Relaxed surfaces of BiInP2S6 (P21)

Miller indices refer to the conventional cell with roughly a = 9.7 Å, b = 7.2 Å, c = 6.5 Å, beta = 91.8°. A slab's termination, or an adsorbate's site, needn't be the most stable one. Unless it was free, the lattice is the bulk crystal's, which may come from another functional.

A (10-1) slab (4 Bi, 4 In, 8 P and 24 S atoms), relaxed in r2SCAN+rVV10:
40
Lattice="7.2253 0 0 0 11.7083 0 0 0 23.9563" pbc="T T F"
S 7.161 0.632 7.242
S 3.336 6.34 7.397
S 1.557 9.331 7.498
S 2.109 3.132 7.794
In 6.523 6.876 8.298
S 4.935 9.724 8.333
Bi 4.639 0.807 8.376
P 0.806 10.909 8.413
S 5.779 3.414 8.642
P 2.741 4.922 8.597
P 6.366 10.19 9.713
S 2.115 0.002 9.797
P 4.416 4.28 9.919
S 1.357 5.416 10.024
In 2.818 8.334 10.087
Bi 1.002 2.634 10.203
S 5.709 0.224 10.668
S 5.11 5.876 10.885
S 6.962 8.74 10.896
S 3.594 2.871 11.177
S 7.207 4.141 12.78
S 1.497 1.137 13.071
S 3.349 9.981 13.06
S 2.096 6.788 13.288
Bi 4.615 4.379 13.754
S 4.97 1.597 13.932
In 6.431 10.387 13.869
P 0.804 2.733 14.037
S 5.728 7.011 14.16
P 2.754 8.531 14.243
S 2.166 3.599 15.314
P 6.354 2.091 15.359
P 4.419 7.812 15.543
Bi 1.026 6.206 15.58
S 1.323 8.997 15.623
In 2.91 0.137 15.658
S 5.722 3.881 16.162
S 5.17 9.39 16.458
S 6.948 0.673 16.559
S 3.548 6.381 16.715

A (001) slab (4 Bi, 4 In, 8 P and 24 S atoms), relaxed in r2SCAN+rVV10:
40
Lattice="7.2253 0 0 0 9.8799 0 0 0 28.2547" pbc="T T F"
S 2.078 1.98 7.201
S 5.836 1.779 8.075
S 3.401 4.863 8.559
P 2.805 3.021 8.788
Bi 0.817 0.516 9.124
P 4.471 1.747 9.586
In 6.373 4.764 9.641
S 3.627 9.778 9.881
S 1.445 2.729 10.349
S 1.465 7.277 10.342
S 5.105 2.581 11.3
S 4.962 7.139 11.395
S 7.205 0.068 11.867
P 0.839 8.071 12.042
In 2.827 4.931 12.172
Bi 4.475 9.553 12.65
P 6.382 6.839 12.835
S 6.983 4.961 13.021
S 2.193 8.053 13.582
S 2.137 1.882 13.746
S 5.75 7.837 14.509
S 5.805 1.667 14.673
S 3.37 4.759 15.233
P 2.77 2.881 15.42
Bi 0.863 0.166 15.605
In 6.439 4.789 16.083
P 4.451 1.649 16.212
S 3.592 9.652 16.387
S 1.349 2.58 16.859
S 1.492 7.139 16.955
S 5.078 2.442 17.913
S 5.057 6.991 17.905
S 0.014 9.822 18.374
In 2.761 4.956 18.614
P 0.858 7.972 18.669
Bi 4.43 9.203 19.13
P 6.418 6.698 19.467
S 7.013 4.856 19.695
S 2.223 7.941 20.18
S 5.69 7.739 21.054

A (100) slab (4 Bi, 4 In, 8 P and 24 S atoms), relaxed in r2SCAN+rVV10:
40
Lattice="6.5297 0 0 0 7.2253 0 0 0 34.2712" pbc="T T F"
S 2.476 7.02 7.391
In 1.559 2.672 7.585
P 2.079 6.397 9.199
S 6.101 1.51 9.465
S 0.615 4.987 9.452
P 1.194 0.841 10.388
S 3.662 5.771 10.362
S 2.735 2.205 10.453
Bi 1.768 4.558 11.888
S 5.477 3.581 12.11
S 0.862 0.018 12.251
Bi 4.563 0.864 12.53
P 5.214 4.438 13.959
S 3.674 5.796 13.985
S 2.741 2.138 14.166
S 0.377 5.096 14.77
S 5.835 1.34 14.923
P 4.402 2.773 15.206
In 1.115 2.812 17.11
S 4.16 3.389 17.064
In 5.172 6.425 17.162
S 2.128 7.001 17.208
P 1.885 6.385 19.065
S 0.452 4.953 19.348
S 5.911 1.483 19.501
S 3.546 5.751 20.105
P 1.073 0.825 20.312
S 2.614 2.184 20.286
Bi 1.724 4.476 21.741
S 5.426 3.63 22.021
S 0.81 7.193 22.162
Bi 4.519 0.946 22.383
S 3.553 5.818 23.818
S 2.625 2.158 23.909
P 5.093 4.454 23.883
S 5.673 1.374 24.819
S 0.187 5.123 24.806
P 4.208 2.785 25.072
In 4.728 6.285 26.686
S 3.811 3.408 26.88

A (101) slab (4 Bi, 4 In, 8 P and 24 S atoms), relaxed in r2SCAN+rVV10 with the first 16 atoms held:
40
Lattice="7.2253 0 0 0 11.9756 0 0 0 23.7998" pbc="T T F"
S 7.203 3.245 10.097
S 3.292 8.915 10.076
S 1.349 6.163 10.173
S 2.191 0.704 10.522
Bi 4.567 2.518 10.657
In 6.51 8.595 10.841
S 5.078 5.482 10.98
S 5.762 0.068 11.184
S 2.149 3.625 12.615
S 1.465 10.186 12.82
In 2.898 7.073 12.959
Bi 0.955 1.175 13.143
S 5.804 2.989 13.278
S 4.962 9.505 13.627
S 3.591 0.447 13.703
S 6.904 6.753 13.724
S 2.09 7.364 7.211
S 1.445 1.791 7.374
In 2.736 10.828 7.737
Bi 0.806 4.994 7.949
S 5.816 6.683 7.865
S 4.931 1.104 8.201
S 3.589 4.12 8.295
S 6.982 10.355 8.436
P 4.458 5.795 9.087
P 2.761 7.267 9.127
P 6.35 0.09 9.213
P 0.822 1.536 9.231
P 4.434 2.156 14.569
P 2.737 3.602 14.587
P 6.373 8.401 14.673
P 0.846 9.873 14.712
S 3.37 5.313 15.364
S 7.202 11.548 15.505
S 1.318 2.589 15.599
S 2.204 8.985 15.935
Bi 4.419 10.674 15.851
In 6.348 4.84 16.062
S 5.058 1.902 16.425
S 5.703 8.304 16.588

A (201) slab (6 Bi, 6 In, 12 P and 36 S atoms), relaxed in r2SCAN+rVV10 with the first 26 atoms held:
60
Lattice="7.2253 0 0 0 16.5678 0 0 0 28.5222" pbc="T T F"
S 6.904 11.911 11.742
S 1.465 15.451 12.003
S 1.349 7.265 12.084
S 4.962 14.545 12.545
S 5.078 6.359 12.627
S 3.292 9.9 12.888
P 6.355 13.199 13.126
Bi 0.955 1.582 13.272
In 6.51 9.348 13.507
S 3.591 0.712 13.565
S 2.149 4.071 13.57
P 0.82 14.528 13.646
S 5.804 3.254 13.989
S 2.191 13.314 14.533
P 4.433 2.04 14.876
In 2.898 7.22 15.015
S 5.762 12.497 14.953
S 7.203 15.856 14.957
Bi 4.567 14.986 15.25
P 2.742 3.369 15.396
S 6.904 6.668 15.635
S 1.465 10.209 15.896
S 1.349 2.023 15.977
S 4.962 9.303 16.438
S 5.078 1.116 16.519
S 3.292 4.657 16.78
In 2.652 1.169 7.555
S 6.996 0.356 7.939
S 1.491 3.911 7.863
S 4.974 3.087 8.489
P 6.369 1.748 9.162
P 0.826 3.153 9.569
S 3.605 5.98 9.597
Bi 0.783 6.948 9.596
S 2.087 9.39 9.686
S 5.814 8.528 10.082
S 2.208 1.957 10.519
S 0.016 4.509 10.907
P 4.461 7.268 10.948
S 5.756 1.18 11.036
Bi 4.517 3.635 11.134
In 2.723 12.564 11.432
P 2.763 8.654 11.455
In 6.336 4.004 17.09
P 6.375 7.913 17.068
Bi 0.904 12.933 17.388
S 2.143 15.388 17.487
P 0.848 9.299 17.574
S 3.629 12.059 17.616
S 5.821 14.61 18.003
S 2.201 8.04 18.44
S 5.699 7.177 18.836
Bi 4.395 9.62 18.926
S 7.218 10.588 18.925
P 4.439 13.414 18.953
P 2.756 14.82 19.36
S 1.361 13.481 20.033
S 3.383 16.212 20.583
S 5.103 12.657 20.659
In 6.265 15.399 20.967

A (20-1) slab (6 Bi, 6 In, 12 P and 36 S atoms), relaxed in r2SCAN+rVV10 with the first 28 atoms held:
60
Lattice="7.2253 0 0 0 16.1811 0 0 0 28.7793" pbc="T T F"
In 6.51 1.238 11.578
S 3.591 9.48 11.901
P 6.355 4.996 11.962
S 5.762 6.945 12.14
S 2.149 13.743 12.653
P 2.742 15.692 12.832
S 7.203 11.208 12.893
In 2.898 3.269 13.215
S 5.804 14.37 13.325
S 6.904 4.015 13.578
Bi 4.567 11.727 13.65
S 1.349 0.436 13.969
S 1.465 8.475 14.085
P 4.433 15.553 14.253
P 0.82 10.308 14.527
S 5.078 1.205 14.694
S 4.962 9.243 14.81
Bi 0.955 14.134 15.129
S 3.292 5.664 15.201
S 2.191 11.491 15.454
In 6.51 6.41 15.564
P 6.355 10.168 15.947
S 3.591 14.653 15.887
S 5.762 12.117 16.126
S 2.149 2.734 16.639
P 2.742 4.683 16.818
S 7.203 0.199 16.878
In 2.898 8.441 17.201
S 3.396 11.351 7.082
In 6.236 12.02 7.841
S 2.114 8.547 8.597
P 2.725 10.508 8.714
S 7.152 5.982 8.863
S 5.767 9.186 9.279
Bi 4.612 6.563 9.831
S 1.333 11.484 9.833
S 1.533 3.275 10.244
P 4.376 10.389 10.211
P 0.804 5.09 10.486
S 5.045 12.241 10.543
S 4.89 4.032 10.899
Bi 0.977 8.996 11.031
S 3.333 0.459 11.218
S 2.128 6.336 11.472
S 5.74 3.343 17.307
S 6.946 9.22 17.561
Bi 4.589 0.684 17.748
S 1.278 5.647 17.88
S 1.433 13.619 18.237
P 4.417 4.59 18.294
S 5.146 6.405 18.535
P 0.763 15.472 18.568
Bi 0.999 3.116 18.948
S 4.946 14.376 18.946
S 2.155 0.494 19.501
S 3.539 3.697 19.917
P 6.338 15.352 20.066
S 5.727 1.132 20.183
In 2.623 13.841 20.938
S 7.009 14.509 21.697

A (10-1) slab (6 Bi, 6 In, 12 P and 36 S atoms), relaxed in r2SCAN+rVV10 with the first 24 atoms held:
60
Lattice="7.2253 0 0 0 11.7083 0 0 0 29.4646" pbc="T T F"
S 5.078 5.839 11.027
S 3.591 2.863 11.218
S 7.203 4.15 12.738
S 1.465 1.174 12.93
S 3.292 9.86 13.022
S 2.149 6.615 13.377
Bi 4.567 4.38 13.627
In 6.51 10.438 13.617
S 4.962 1.65 13.872
P 0.82 2.747 13.968
S 5.804 6.975 14.221
P 2.742 8.387 14.208
S 2.191 3.544 15.243
P 6.355 2.133 15.257
P 4.433 7.772 15.496
S 1.349 8.869 15.592
In 2.898 0.081 15.848
Bi 0.955 6.14 15.837
S 5.762 3.904 16.088
S 6.904 0.659 16.442
S 5.078 9.345 16.535
S 3.591 6.369 16.726
S 7.203 7.656 18.247
S 1.465 4.68 18.438
S 7.16 0.647 7.233
S 3.37 6.339 7.427
S 1.539 9.327 7.487
S 2.144 3.134 7.821
In 6.555 6.916 8.308
S 4.921 9.739 8.329
Bi 4.637 0.829 8.357
P 0.807 10.915 8.396
P 2.754 4.925 8.619
S 5.786 3.433 8.692
P 6.358 10.212 9.692
S 2.119 0.003 9.778
P 4.412 4.281 9.97
S 1.364 5.426 10.036
In 2.827 8.32 10.178
Bi 0.982 2.641 10.255
S 5.706 0.244 10.656
S 6.944 8.759 10.889
S 3.331 1.76 18.576
S 2.093 10.275 18.809
Bi 4.595 7.878 19.21
In 6.44 2.199 19.287
S 4.977 5.093 19.429
P 0.8 6.238 19.495
S 5.732 10.516 19.686
P 2.746 0.307 19.773
P 6.367 5.594 20.845
S 2.174 7.086 20.773
S 1.308 0.78 21.135
Bi 1.024 9.69 21.108
P 4.42 11.313 21.069
In 2.942 3.603 21.156
S 5.756 7.385 21.644
S 5.152 1.192 21.978
S 6.983 4.18 22.037
S 3.547 9.872 22.232
